Relaxed structures from a DFT study of these cases:
- the Ag-F pair (Ag on Cu's site and F on Cu's site) in Cu (Fm-3m); 108-site supercell
- Ag on Cu's site in Cu (Fm-3m); 108-site supercell
- F on Cu's site in Cu (Fm-3m); 108-site supercell

They can include metastable forms, forms that only their symmetry keeps from distorting, and reference structures, such as a clean host or a free molecule. Many lattices were held, and may come from another functional. Learned potentials proposed many of the starting structures, and made any amorphous part.

A supercell with F in place of Cu (107 Cu and 1 F atoms), relaxed in r2SCAN:
108
Lattice="0 0 10.7158 10.7158 0 0 0 10.7158 0" pbc="T T T"
Cu 0.001 0 0
Cu 3.571 0 0
F 7.144 0 0
Cu 1.786 1.79 0
Cu 5.339 1.805 0
Cu 8.949 1.805 0
Cu 0.008 3.58 0
Cu 3.564 3.58 0
Cu 7.144 3.573 0
Cu 1.786 5.358 0
Cu 5.354 5.358 0
Cu 8.934 5.358 0
Cu 0.008 7.136 0
Cu 3.564 7.136 0
Cu 7.144 7.143 0
Cu 1.786 8.926 0
Cu 5.339 8.911 0
Cu 8.949 8.911 0
Cu 1.786 0 1.79
Cu 5.339 0 1.805
Cu 8.949 0 1.805
Cu 3.573 1.785 1.785
Cu 7.144 1.805 1.805
Cu 10.714 1.785 1.785
Cu 1.786 3.572 1.788
Cu 5.359 3.571 1.785
Cu 8.929 3.571 1.785
Cu 0 5.358 1.788
Cu 3.572 5.358 1.788
Cu 7.144 5.358 1.79
Cu 1.786 7.144 1.788
Cu 5.359 7.145 1.785
Cu 8.929 7.145 1.785
Cu 3.573 8.931 1.785
Cu 7.144 8.911 1.805
Cu 10.714 8.931 1.785
Cu 0.008 0 3.58
Cu 3.564 0 3.58
Cu 7.144 0 3.573
Cu 1.786 1.788 3.572
Cu 5.359 1.785 3.571
Cu 8.929 1.785 3.571
Cu 0.001 3.573 3.573
Cu 3.571 3.573 3.573
Cu 7.144 3.58 3.58
Cu 1.786 5.358 3.575
Cu 5.356 5.358 3.572
Cu 8.932 5.358 3.572
Cu 0.001 7.143 3.573
Cu 3.571 7.143 3.573
Cu 7.144 7.136 3.58
Cu 1.786 8.928 3.572
Cu 5.359 8.931 3.571
Cu 8.929 8.931 3.571
Cu 1.786 0 5.358
Cu 5.354 0 5.358
Cu 8.934 0 5.358
Cu 0 1.788 5.358
Cu 3.572 1.788 5.358
Cu 7.144 1.79 5.358
Cu 1.786 3.575 5.358
Cu 5.356 3.572 5.358
Cu 8.932 3.572 5.358
Cu 0.003 5.358 5.358
Cu 3.569 5.358 5.358
Cu 7.144 5.358 5.358
Cu 1.786 7.141 5.358
Cu 5.356 7.144 5.358
Cu 8.932 7.144 5.358
Cu 0 8.928 5.358
Cu 3.572 8.928 5.358
Cu 7.144 8.926 5.358
Cu 0.008 0 7.136
Cu 3.564 0 7.136
Cu 7.144 0 7.143
Cu 1.786 1.788 7.144
Cu 5.359 1.785 7.145
Cu 8.929 1.785 7.145
Cu 0.001 3.573 7.143
Cu 3.571 3.573 7.143
Cu 7.144 3.58 7.136
Cu 1.786 5.358 7.141
Cu 5.356 5.358 7.144
Cu 8.932 5.358 7.144
Cu 0.001 7.143 7.143
Cu 3.571 7.143 7.143
Cu 7.144 7.136 7.136
Cu 1.786 8.928 7.144
Cu 5.359 8.931 7.145
Cu 8.929 8.931 7.145
Cu 1.786 0 8.926
Cu 5.339 0 8.911
Cu 8.949 0 8.911
Cu 3.573 1.785 8.931
Cu 7.144 1.805 8.911
Cu 10.714 1.785 8.931
Cu 1.786 3.572 8.928
Cu 5.359 3.571 8.931
Cu 8.929 3.571 8.931
Cu 0 5.358 8.928
Cu 3.572 5.358 8.928
Cu 7.144 5.358 8.926
Cu 1.786 7.144 8.928
Cu 5.359 7.145 8.931
Cu 8.929 7.145 8.931
Cu 3.573 8.931 8.931
Cu 7.144 8.911 8.911
Cu 10.714 8.931 8.931

A supercell with F in place of Cu (107 Cu and 1 F atoms), relaxed in r2SCAN:
108
Lattice="0 0 10.7158 10.7158 0 0 0 10.7158 0" pbc="T T T"
Cu 3.555 0 0.004
Cu 10.708 0 0.003
Cu 1.781 1.791 0.002
Cu 5.333 1.821 0.007
Cu 8.944 1.796 0.001
Cu 0.009 3.583 0
Cu 3.562 3.58 0.002
Cu 7.147 3.572 0.001
Cu 1.787 5.358 0.001
Cu 5.353 5.358 0
Cu 8.933 5.358 -0.001
Cu 0.009 7.133 0
Cu 3.562 7.136 0.002
Cu 7.147 7.144 0.001
Cu 1.781 8.925 0.002
Cu 5.333 8.895 0.007
Cu 8.944 8.919 0.001
Cu 1.782 0 1.793
Cu 5.34 0 1.822
Cu 8.938 0 1.793
Cu 3.569 1.784 1.788
Cu 7.15 1.806 1.809
Cu 10.713 1.785 1.787
Cu 1.783 3.573 1.79
Cu 5.358 3.573 1.79
Cu 8.929 3.571 1.783
Cu 3.569 5.358 1.79
Cu 7.143 5.358 1.788
Cu 10.713 5.358 1.788
Cu 1.783 7.143 1.79
Cu 5.358 7.143 1.79
Cu 8.929 7.145 1.783
Cu 3.569 8.932 1.788
Cu 7.15 8.91 1.809
Cu 10.713 8.931 1.787
Cu 0.012 0 3.583
Cu 3.563 0 3.583
Cu 7.15 0 3.569
Cu 1.785 1.789 3.573
Cu 5.359 1.789 3.574
Cu 8.933 1.785 3.57
Cu 0 3.573 3.572
Cu 3.569 3.573 3.574
Cu 7.145 3.584 3.582
Cu 1.785 5.358 3.575
Cu 5.355 5.358 3.572
Cu 8.932 5.358 3.57
Cu 0 7.142 3.572
Cu 3.569 7.142 3.574
Cu 7.145 7.132 3.582
Cu 1.785 8.927 3.573
Cu 5.359 8.927 3.574
Cu 8.933 8.931 3.57
Cu 1.792 0 5.36
Cu 5.358 0 5.359
Cu 8.939 0 5.356
Cu 0.002 1.789 5.357
Cu 3.572 1.789 5.359
Cu 7.148 1.79 5.356
Cu 1.787 3.576 5.358
Cu 5.357 3.574 5.357
Cu 8.934 3.573 5.356
Cu 0.004 5.358 5.356
Cu 3.57 5.358 5.359
Cu 7.145 5.358 5.358
Cu 1.787 7.14 5.358
Cu 5.357 7.142 5.357
Cu 8.934 7.143 5.356
Cu 0.002 8.927 5.357
Cu 3.572 8.927 5.359
Cu 7.148 8.926 5.356
Cu 0.014 0 7.132
Cu 3.565 0 7.138
Cu 7.152 0 7.138
Cu 1.786 1.79 7.143
Cu 5.361 1.79 7.141
Cu 8.934 1.784 7.142
Cu 0.001 3.574 7.141
Cu 3.57 3.574 7.143
Cu 7.146 3.582 7.133
Cu 1.786 5.358 7.141
Cu 5.356 5.358 7.143
Cu 8.934 5.358 7.142
Cu 0.001 7.142 7.141
Cu 3.57 7.142 7.143
Cu 7.146 7.134 7.133
Cu 1.786 8.926 7.143
Cu 5.361 8.926 7.141
Cu 8.934 8.932 7.142
Cu 1.783 0 8.927
Cu 5.323 0 8.886
Cu 8.954 0 8.916
Cu -0.001 1.787 8.93
Cu 3.568 1.788 8.933
Cu 7.156 1.814 8.904
Cu 1.783 3.574 8.928
Cu 5.358 3.573 8.928
Cu 8.933 3.572 8.931
Cu 3.57 5.358 8.928
Cu 7.145 5.358 8.925
Cu 10.714 5.358 8.927
Cu 1.783 7.142 8.928
Cu 5.358 7.143 8.928
Cu 8.933 7.144 8.931
Cu -0.001 8.928 8.93
Cu 3.568 8.928 8.933
Cu 7.156 8.902 8.904
F 6.816 0 10.577

A supercell with interstitial F (108 Cu and 1 F atoms), relaxed in r2SCAN:
109
Lattice="0 0 10.7158 10.7158 0 0 0 10.7158 0" pbc="T T T"
Cu 0 1.512 1.786
Cu 3.612 1.739 1.786
Cu 7.104 1.739 1.786
F 0 3.572 1.786
Cu 2.06 3.572 1.786
Cu 5.358 3.572 1.786
Cu 8.656 3.572 1.786
Cu 3.612 5.405 1.786
Cu 7.104 5.405 1.786
Cu 0 5.631 1.786
Cu 1.833 7.184 1.786
Cu 5.358 7.165 1.786
Cu 8.883 7.184 1.786
Cu 0 8.93 1.786
Cu 3.593 8.93 1.786
Cu 7.123 8.93 1.786
Cu 1.833 10.676 1.786
Cu 5.358 10.695 1.786
Cu 8.883 10.676 1.786
Cu 1.803 1.769 3.589
Cu 5.358 1.771 3.587
Cu 8.913 1.769 3.589
Cu 3.612 3.572 3.619
Cu 7.104 3.572 3.619
Cu 1.803 5.375 3.589
Cu 5.358 5.372 3.587
Cu 8.913 5.375 3.589
Cu 0 7.184 3.619
Cu 3.585 7.157 3.587
Cu 7.131 7.157 3.587
Cu 1.801 8.93 3.587
Cu 5.358 8.93 3.584
Cu 8.915 8.93 3.587
Cu 0 10.676 3.619
Cu 3.585 10.702 3.587
Cu 7.131 10.702 3.587
Cu 0 3.572 3.846
Cu 0 1.739 5.398
Cu 3.585 1.771 5.371
Cu 7.131 1.771 5.371
Cu 1.833 3.572 5.398
Cu 5.358 3.572 5.379
Cu 8.883 3.572 5.398
Cu 0 5.405 5.398
Cu 3.585 5.373 5.371
Cu 7.131 5.373 5.371
Cu 1.801 7.157 5.371
Cu 5.358 7.153 5.367
Cu 8.915 7.157 5.371
Cu 0 8.93 5.379
Cu 3.581 8.93 5.367
Cu 7.135 8.93 5.367
Cu 1.801 10.702 5.371
Cu 5.358 10.707 5.367
Cu 8.915 10.702 5.371
Cu 1.801 1.771 7.144
Cu 5.358 1.774 7.144
Cu 8.915 1.771 7.144
Cu 0 3.572 7.144
Cu 3.593 3.572 7.144
Cu 7.123 3.572 7.144
Cu 1.801 5.372 7.144
Cu 5.358 5.37 7.144
Cu 8.915 5.372 7.144
Cu 0 7.165 7.144
Cu 3.581 7.153 7.144
Cu 7.135 7.153 7.144
Cu 1.798 8.93 7.144
Cu 5.358 8.93 7.144
Cu 8.918 8.93 7.144
Cu 0 10.695 7.144
Cu 3.581 10.707 7.144
Cu 7.135 10.707 7.144
Cu 0 1.739 8.89
Cu 3.585 1.771 8.917
Cu 7.131 1.771 8.917
Cu 1.833 3.572 8.89
Cu 5.358 3.572 8.909
Cu 8.883 3.572 8.89
Cu 0 5.405 8.89
Cu 3.585 5.373 8.917
Cu 7.131 5.373 8.917
Cu 1.801 7.157 8.917
Cu 5.358 7.153 8.921
Cu 8.915 7.157 8.917
Cu 0 8.93 8.909
Cu 3.581 8.93 8.921
Cu 7.135 8.93 8.921
Cu 1.801 10.702 8.917
Cu 5.358 10.707 8.921
Cu 8.915 10.702 8.917
Cu 0 3.572 10.442
Cu 1.803 1.769 10.699
Cu 5.358 1.771 10.701
Cu 8.913 1.769 10.699
Cu 3.612 3.572 10.669
Cu 7.104 3.572 10.669
Cu 1.803 5.375 10.699
Cu 5.358 5.372 10.701
Cu 8.913 5.375 10.699
Cu 0 7.184 10.669
Cu 3.585 7.157 10.701
Cu 7.131 7.157 10.701
Cu 1.801 8.93 10.701
Cu 5.358 8.93 10.704
Cu 8.915 8.93 10.701
Cu 0 10.676 10.669
Cu 3.585 10.702 10.701
Cu 7.131 10.702 10.701

A supercell with interstitial F (108 Cu and 1 F atoms), relaxed in r2SCAN:
109
Lattice="0 0 10.7158 10.7158 0 0 0 10.7158 0" pbc="T T T"
F 9.823 2.679 0.893
Cu 3.573 1.78 1.792
Cu 7.111 1.774 1.798
Cu 1.819 3.584 1.798
Cu 5.357 3.578 1.792
Cu 0.012 5.391 1.798
Cu 3.588 5.371 1.795
Cu 7.066 5.436 1.789
Cu 8.924 7.144 1.792
Cu 1.8 7.16 1.795
Cu 5.34 7.162 1.793
Cu 0.006 8.929 1.792
Cu 3.59 8.911 1.793
Cu 7.13 8.914 1.795
Cu 1.864 10.638 1.789
Cu 5.342 10.702 1.795
Cu 8.918 10.683 1.798
Cu 0.22 1.566 2.006
Cu 8.71 3.792 2.006
Cu 1.864 1.783 3.65
Cu 5.342 1.777 3.585
Cu 8.918 1.774 3.605
Cu 0.012 3.584 3.605
Cu 3.588 3.581 3.585
Cu 7.066 3.575 3.65
Cu 1.789 5.361 3.575
Cu 5.34 5.377 3.591
Cu 8.927 5.436 3.65
Cu 3.573 7.145 3.583
Cu 0.009 7.16 3.585
Cu 7.125 7.161 3.591
Cu 1.805 8.912 3.591
Cu 5.357 8.929 3.583
Cu 8.921 8.914 3.585
Cu 0.003 10.638 3.65
Cu 3.589 10.697 3.591
Cu 7.141 10.713 3.575
Cu 0.006 1.78 5.358
Cu 3.59 1.779 5.376
Cu 7.13 1.777 5.374
Cu 1.8 3.581 5.374
Cu 5.34 3.579 5.376
Cu 8.924 3.578 5.358
Cu 0.009 5.371 5.374
Cu 3.573 5.369 5.359
Cu 7.125 5.377 5.375
Cu 1.797 7.145 5.359
Cu 5.351 7.151 5.365
Cu 8.923 7.162 5.376
Cu 0.007 8.911 5.376
Cu 3.579 8.923 5.365
Cu 7.133 8.929 5.359
Cu 1.805 10.697 5.375
Cu 5.357 10.705 5.359
Cu 8.921 10.702 5.374
Cu 1.8 1.777 7.128
Cu 5.34 1.779 7.125
Cu 8.924 1.78 7.143
Cu 0.006 3.578 7.143
Cu 3.59 3.579 7.125
Cu 7.13 3.581 7.128
Cu 1.805 5.377 7.126
Cu 5.357 5.369 7.143
Cu 8.921 5.371 7.128
Cu 7.133 7.145 7.143
Cu 0.007 7.162 7.125
Cu 3.579 7.151 7.137
Cu 1.797 8.929 7.143
Cu 5.351 8.923 7.137
Cu 8.923 8.911 7.125
Cu 0.009 10.702 7.128
Cu 3.573 10.705 7.143
Cu 7.125 10.697 7.126
Cu 0.012 1.774 8.897
Cu 3.588 1.777 8.916
Cu 7.066 1.783 8.852
Cu 1.864 3.575 8.852
Cu 5.342 3.581 8.916
Cu 8.918 3.584 8.897
Cu 0.003 5.436 8.852
Cu 3.589 5.377 8.911
Cu 7.141 5.361 8.927
Cu 5.357 7.145 8.919
Cu 1.805 7.161 8.911
Cu 8.921 7.16 8.916
Cu 0.009 8.914 8.916
Cu 3.573 8.929 8.919
Cu 7.125 8.912 8.911
Cu 8.927 10.638 8.852
Cu 1.789 10.713 8.927
Cu 5.34 10.697 8.911
Cu 8.71 1.566 10.496
Cu 0.22 3.792 10.496
Cu 1.819 1.774 10.704
Cu 5.357 1.78 10.71
Cu 3.573 3.578 10.71
Cu 7.111 3.584 10.704
Cu 1.864 5.436 10.713
Cu 5.342 5.371 10.707
Cu 8.918 5.391 10.704
Cu 0.006 7.144 10.71
Cu 3.59 7.162 10.709
Cu 7.13 7.16 10.707
Cu 1.8 8.914 10.707
Cu 5.34 8.911 10.709
Cu 8.924 8.929 10.71
Cu 7.066 10.638 10.713
Cu 0.012 10.683 10.704
Cu 3.588 10.702 10.707

A supercell with Ag in place of Cu and F in place of Cu (1 Ag, 106 Cu and 1 F atoms), relaxed in r2SCAN:
108
Lattice="0 0 10.7158 10.7158 0 0 0 10.7158 0" pbc="T T T"
Ag 7.07 0.082 -0.001
Cu 1.761 1.786 0.003
Cu 8.971 1.834 0
Cu 0.01 3.594 -0.001
Cu 3.538 3.626 0.004
Cu 7.162 3.564 0
Cu 1.777 5.369 -0.001
Cu 5.369 5.355 0.001
Cu 3.558 7.132 0
Cu 7.149 7.148 -0.001
Cu 1.775 8.922 0.002
Cu 5.321 8.889 0
Cu 8.95 8.908 0
Cu 3.555 10.666 0.007
Cu 10.708 10.712 0.002
Cu 1.781 -0.001 1.787
Cu 8.957 0.009 1.822
Cu 0.006 1.795 1.801
Cu 3.546 1.784 1.839
Cu 1.783 3.577 1.789
Cu 5.369 3.598 1.819
Cu 8.941 3.587 1.796
Cu 3.573 5.36 1.791
Cu 7.148 5.353 1.781
Cu 10.715 5.364 1.789
Cu 1.779 7.141 1.788
Cu 5.357 7.134 1.794
Cu 8.928 7.139 1.788
Cu 3.559 8.915 1.801
Cu 7.14 8.903 1.818
Cu 10.714 8.926 1.791
Cu 7.175 1.841 1.877
Cu 5.315 10.674 1.893
Cu 1.777 1.792 3.582
Cu 5.358 1.794 3.592
Cu 8.96 1.796 3.605
Cu 0.006 3.585 3.578
Cu 3.57 3.582 3.574
Cu 7.152 3.593 3.597
Cu 1.782 5.363 3.572
Cu 5.357 5.368 3.583
Cu 8.936 5.365 3.576
Cu 3.564 7.136 3.574
Cu 7.149 7.132 3.578
Cu 10.714 7.141 3.574
Cu 1.776 8.919 3.574
Cu 5.353 8.898 3.604
Cu 8.934 8.922 3.579
Cu 0.008 10.711 3.582
Cu 3.549 10.707 3.597
Cu 7.151 10.715 3.582
Cu 0.019 1.792 5.359
Cu 3.562 1.792 5.357
Cu 7.156 1.79 5.358
Cu 1.788 3.583 5.358
Cu 5.355 3.584 5.358
Cu 8.942 3.586 5.36
Cu 0.004 5.366 5.359
Cu 3.565 5.359 5.358
Cu 7.15 5.366 5.359
Cu 1.78 7.139 5.357
Cu 5.354 7.129 5.358
Cu 8.937 7.142 5.358
Cu 0 8.92 5.357
Cu 3.56 8.915 5.356
Cu 7.15 8.922 5.358
Cu 1.776 10.709 5.356
Cu 5.357 10.707 5.357
Cu 8.937 10.71 5.358
Cu 1.779 1.789 7.134
Cu 5.357 1.792 7.123
Cu 8.962 1.794 7.111
Cu 0.008 3.584 7.139
Cu 3.571 3.581 7.141
Cu 7.151 3.592 7.12
Cu 1.784 5.362 7.144
Cu 5.356 5.367 7.134
Cu 8.936 5.365 7.141
Cu 0 7.143 7.14
Cu 3.564 7.136 7.141
Cu 7.148 7.133 7.138
Cu 1.777 8.921 7.139
Cu 5.352 8.898 7.11
Cu 8.935 8.923 7.136
Cu 0.01 10.709 7.134
Cu 3.549 10.705 7.116
Cu 7.151 10.715 7.133
Cu 7.18 1.84 8.837
Cu 5.314 10.667 8.82
Cu 8.959 0.007 8.894
Cu 0.009 1.792 8.917
Cu 3.535 1.781 8.87
Cu 1.785 3.576 8.929
Cu 5.372 3.598 8.897
Cu 8.942 3.586 8.918
Cu 0 5.365 8.924
Cu 3.572 5.359 8.925
Cu 7.148 5.354 8.934
Cu 1.78 7.142 8.926
Cu 5.355 7.135 8.922
Cu 8.929 7.141 8.925
Cu -0.001 8.926 8.925
Cu 3.557 8.916 8.917
Cu 7.141 8.903 8.897
Cu 1.782 10.712 8.934
F 4.87 1.838 10.655
Cu 8.939 5.367 10.714
Cu 0.004 7.142 10.714

A supercell with Ag in place of Cu and F in place of Cu (1 Ag, 106 Cu and 1 F atoms), relaxed in r2SCAN:
108
Lattice="0 0 10.7158 10.7158 0 0 0 10.7158 0" pbc="T T T"
Cu 1.785 1.788 0.01
Cu 5.262 1.838 0.044
Cu 9.022 1.839 0.033
Cu 0.023 3.594 0.007
Cu 3.547 3.593 0.008
Cu 7.146 3.577 0.031
Cu 1.786 5.368 0.006
Cu 5.362 5.357 0.005
Cu 8.927 5.357 0.003
Cu 0.007 7.135 0.005
Cu 3.565 7.134 0.005
Cu 7.144 7.148 0.005
Cu 1.785 8.924 0.006
Cu 0.007 10.713 0.004
Cu 3.564 10.713 0.004
Cu 5.325 0.005 1.815
Cu 8.963 0.006 1.812
Cu 0.031 1.793 1.814
Cu 3.539 1.793 1.816
Cu 7.145 1.831 1.827
Cu 1.785 3.585 1.797
Cu 5.346 3.588 1.8
Cu 8.942 3.587 1.799
Cu 0.003 5.367 1.793
Cu 3.568 5.367 1.793
Cu 7.144 5.369 1.798
Cu 1.786 7.145 1.793
Cu 5.355 7.142 1.788
Cu 8.933 7.141 1.787
Cu 0.005 8.925 1.791
Cu 3.566 8.924 1.791
Cu 7.144 8.907 1.808
Cu 1.785 10.71 1.792
Cu 1.786 1.79 3.587
Cu 5.347 1.792 3.581
Cu 8.942 1.791 3.579
Cu 0.005 3.582 3.578
Cu 3.567 3.582 3.579
Cu 7.145 3.59 3.585
Cu 1.785 5.366 3.575
Cu 5.353 5.364 3.574
Cu 8.935 5.364 3.573
Cu 0.003 7.144 3.571
Cu 3.569 7.144 3.572
Cu 7.144 7.139 3.578
Cu 1.785 8.923 3.57
Cu 5.354 8.927 3.574
Cu 8.933 8.927 3.574
Cu 0.007 10.711 3.581
Cu 3.564 10.711 3.581
Cu 7.145 10.711 3.566
Cu 0.01 1.789 5.349
Cu 7.146 1.781 5.346
Cu 1.786 7.141 5.349
Cu 0.003 8.923 5.348
Cu 3.568 8.923 5.348
Cu 7.145 8.919 5.348
Cu 1.785 10.71 5.348
Cu 3.563 1.79 5.351
Cu 1.785 3.58 5.358
Cu 5.354 3.574 5.358
Cu 8.936 3.572 5.356
Cu 0.001 5.362 5.353
Cu 3.57 5.361 5.354
Cu 7.145 5.365 5.35
Cu 5.353 7.141 5.352
Cu 8.935 7.141 5.351
Cu 5.363 10.711 5.358
Cu 8.926 10.714 5.359
Cu 1.785 1.79 7.133
Cu 5.314 1.774 7.113
Cu 8.97 1.778 7.122
Cu 0.002 3.577 7.14
Cu 3.569 3.577 7.141
Cu 7.153 3.619 7.102
Cu 1.785 5.359 7.135
Cu 5.353 5.357 7.143
Cu 8.938 5.359 7.143
Cu 0.004 7.138 7.133
Cu 3.567 7.137 7.133
Cu 7.145 7.129 7.127
Cu 1.785 8.918 7.13
Cu 5.346 8.915 7.128
Cu 8.943 8.916 7.13
Cu 0.024 10.708 7.122
Cu 3.546 10.707 7.122
Cu 7.147 10.678 7.137
F 7.049 2.001 8.612
Cu 0.018 1.791 8.926
Cu 3.55 1.79 8.927
Cu 1.785 3.583 8.926
Cu 5.322 3.602 8.945
Cu 8.966 3.596 8.939
Cu 0.011 5.368 8.927
Cu 3.563 5.366 8.927
Cu 7.146 5.364 8.937
Cu 1.787 7.129 8.926
Cu 5.348 7.134 8.925
Cu 8.941 7.135 8.925
Cu 0.031 8.901 8.923
Cu 3.539 8.899 8.923
Cu 7.145 8.887 8.887
Cu 1.785 10.707 8.928
Cu 5.257 10.669 8.881
Cu 9.026 10.679 8.879
Ag 7.143 0.076 10.64
Cu 5.325 8.901 10.712
Cu 8.962 8.902 10.71

A supercell with Ag in place of Cu and F in place of Cu (1 Ag, 106 Cu and 1 F atoms), relaxed in r2SCAN:
108
Lattice="0 0 10.7158 10.7158 0 0 0 10.7158 0" pbc="T T T"
Cu 0.008 0 0
Ag 7.15 0 -0.001
Cu 1.782 1.79 0
Cu 5.338 1.895 0.005
Cu 0.003 3.594 0
Cu 3.546 3.589 0.002
Cu 7.153 3.581 0
Cu 1.776 5.358 0.001
Cu 5.357 5.358 0.002
Cu 8.928 5.358 0
Cu 0.003 7.122 0
Cu 3.546 7.127 0.002
Cu 7.153 7.135 0
Cu 5.338 8.82 0.005
Cu 1.782 8.926 0
Cu 1.784 0 1.789
Cu 8.973 0 1.835
Cu 0.015 1.79 1.789
Cu 3.552 1.823 1.826
Cu 7.143 1.832 1.833
Cu 1.781 3.576 1.789
Cu 5.35 3.592 1.805
Cu 8.942 3.583 1.796
Cu 0.005 5.358 1.792
Cu 3.563 5.358 1.797
Cu 7.15 5.358 1.792
Cu 1.781 7.14 1.789
Cu 5.35 7.124 1.805
Cu 8.942 7.133 1.796
Cu 0.015 8.926 1.789
Cu 3.552 8.893 1.826
Cu 7.143 8.884 1.833
Cu 5.334 0 1.892
Cu 0.002 0 3.591
Cu 3.546 0 3.59
Cu 7.153 0 3.582
Cu 1.78 1.788 3.576
Cu 5.35 1.803 3.593
Cu 8.941 1.796 3.582
Cu 0.004 3.576 3.575
Cu 3.565 3.591 3.592
Cu 7.153 3.588 3.588
Cu 1.78 5.358 3.576
Cu 5.359 5.358 3.582
Cu 8.94 5.358 3.578
Cu 0.004 7.14 3.575
Cu 3.565 7.125 3.592
Cu 7.153 7.128 3.588
Cu 1.78 8.928 3.576
Cu 5.35 8.913 3.593
Cu 8.941 8.92 3.582
Cu 1.774 0 5.357
Cu 5.357 0 5.36
Cu 8.927 0 5.357
Cu 0.004 1.792 5.356
Cu 3.562 1.795 5.358
Cu 7.15 1.792 5.357
Cu 1.779 3.576 5.358
Cu 5.359 3.582 5.358
Cu 8.94 3.579 5.357
Cu 0.001 5.358 5.357
Cu 3.567 5.358 5.36
Cu 7.155 5.358 5.358
Cu 1.779 7.14 5.358
Cu 5.359 7.134 5.358
Cu 8.94 7.137 5.357
Cu 0.004 8.924 5.356
Cu 3.562 8.921 5.358
Cu 7.15 8.924 5.357
Cu 0.001 0 7.121
Cu 3.544 0 7.125
Cu 7.154 0 7.134
Cu 1.779 1.788 7.139
Cu 5.349 1.805 7.123
Cu 8.942 1.797 7.131
Cu 0.004 3.576 7.139
Cu 3.564 3.591 7.126
Cu 7.153 3.589 7.127
Cu 1.779 5.358 7.141
Cu 5.359 5.358 7.136
Cu 8.94 5.358 7.136
Cu 0.004 7.14 7.139
Cu 3.564 7.125 7.126
Cu 7.153 7.127 7.127
Cu 1.779 8.927 7.139
Cu 5.349 8.911 7.123
Cu 8.942 8.919 7.131
Cu 5.343 0 8.813
Cu 1.778 0 8.925
Cu 8.974 0 8.878
Cu 0.014 1.791 8.925
Cu 3.549 1.827 8.89
Cu 7.144 1.834 8.883
Cu 1.78 3.577 8.928
Cu 5.35 3.591 8.914
Cu 8.942 3.584 8.919
Cu 0.005 5.358 8.924
Cu 3.563 5.358 8.923
Cu 7.149 5.358 8.925
Cu 1.78 7.139 8.928
Cu 5.35 7.124 8.914
Cu 8.942 7.131 8.919
Cu 0.014 8.925 8.925
Cu 3.549 8.889 8.89
Cu 7.144 8.882 8.883
F 4.135 0 10.665
Cu 8.973 1.837 10.715
Cu 8.973 8.879 10.715

A supercell with Ag in place of Cu and F in place of Cu (1 Ag, 106 Cu and 1 F atoms), relaxed in r2SCAN:
108
Lattice="0 0 10.7158 10.7158 0 0 0 10.7158 0" pbc="T T T"
Cu 0.007 0.003 0.001
Cu 1.802 1.788 0.014
Cu 5.31 1.831 0.002
Cu 3.559 3.588 0.002
Cu 7.147 3.578 -0.001
Cu 1.787 5.357 0.005
Cu 5.353 5.358 0.003
Cu 8.934 5.371 0.011
Cu 0.019 7.13 0.003
Cu 3.558 7.128 0.007
Cu 7.143 7.144 0.001
Cu 1.788 8.925 0.006
Cu 5.313 8.883 0.002
Cu 8.979 8.879 0.005
Cu 3.574 10.712 0.004
Cu 8.979 -0.001 1.829
Cu 0.018 1.795 1.792
Cu 3.566 1.793 1.794
Cu 7.143 1.833 1.827
Cu 1.785 3.578 1.793
Cu 5.349 3.586 1.792
Cu 8.939 3.587 1.79
Cu 0.007 5.358 1.792
Cu 3.564 5.359 1.793
Cu 7.141 5.359 1.785
Cu 1.787 7.138 1.795
Cu 5.345 7.132 1.793
Cu 8.938 7.138 1.791
Cu 0.015 8.924 1.795
Cu 3.559 8.919 1.795
Cu 7.142 8.887 1.826
Cu 1.786 10.715 1.79
Cu 5.315 10.713 1.827
Cu 0.016 0.006 3.588
Cu 1.794 1.792 3.569
Cu 5.342 1.794 3.574
Cu 8.942 1.797 3.583
Cu 0.001 3.574 3.579
Cu 3.564 3.578 3.577
Cu 7.147 3.59 3.581
Cu 1.782 5.356 3.578
Cu 5.348 5.359 3.572
Cu 8.935 5.369 3.562
Cu 0.005 7.14 3.577
Cu 3.562 7.139 3.574
Cu 7.14 7.131 3.579
Cu 1.783 8.925 3.579
Cu 5.346 8.921 3.579
Cu 8.938 8.915 3.573
Cu 3.555 10.714 3.584
Cu 7.145 10.714 3.568
Cu 7.119 1.798 5.321
Cu 8.938 3.595 5.346
Cu 7.144 5.362 5.348
Cu 7.144 8.923 5.349
Cu 8.943 10.691 5.33
Cu 1.786 0.002 5.358
Cu 5.35 0.001 5.352
Cu 0.014 1.793 5.357
Cu 3.564 1.792 5.354
Cu 1.78 3.574 5.363
Cu 5.351 3.579 5.357
Cu 0.002 5.355 5.362
Cu 3.563 5.357 5.354
Cu 1.783 7.138 5.358
Cu 5.348 7.139 5.35
Cu 8.936 7.139 5.352
Cu 0.007 8.926 5.362
Cu 3.563 8.923 5.355
Cu 1.782 1.793 7.142
Cu 5.335 1.797 7.129
Cu 0.007 3.579 7.144
Cu 3.565 3.582 7.139
Cu 7.122 3.629 7.127
Cu 1.794 5.366 7.143
Cu 5.34 5.371 7.136
Cu 8.939 5.357 7.138
Cu 0.011 7.138 7.142
Cu 3.569 7.139 7.141
Cu 7.141 7.129 7.126
Cu 1.801 8.911 7.143
Cu 5.339 8.91 7.132
Cu 8.945 8.913 7.131
Cu 0.048 10.698 7.133
Cu 3.557 10.711 7.131
Cu 7.092 10.655 7.142
F 8.582 1.574 7.151
Cu 1.791 -0.001 8.935
Cu 5.309 0.002 8.887
Cu 0.034 1.795 8.934
Cu 3.56 1.795 8.928
Cu 7.118 1.856 8.909
Cu 1.787 3.577 8.926
Cu 5.346 3.589 8.917
Cu 8.945 3.609 8.938
Cu 0.009 5.356 8.925
Cu 3.565 5.358 8.93
Cu 7.145 5.362 8.931
Cu 1.788 7.135 8.932
Cu 5.349 7.129 8.926
Cu 8.942 7.129 8.926
Cu 0.02 8.918 8.923
Cu 3.56 8.918 8.93
Cu 7.148 8.876 8.887
Cu 9.003 10.69 8.904
Ag 7.152 0.003 10.706
Cu 8.984 1.836 10.709
Cu 0.017 3.585 10.715
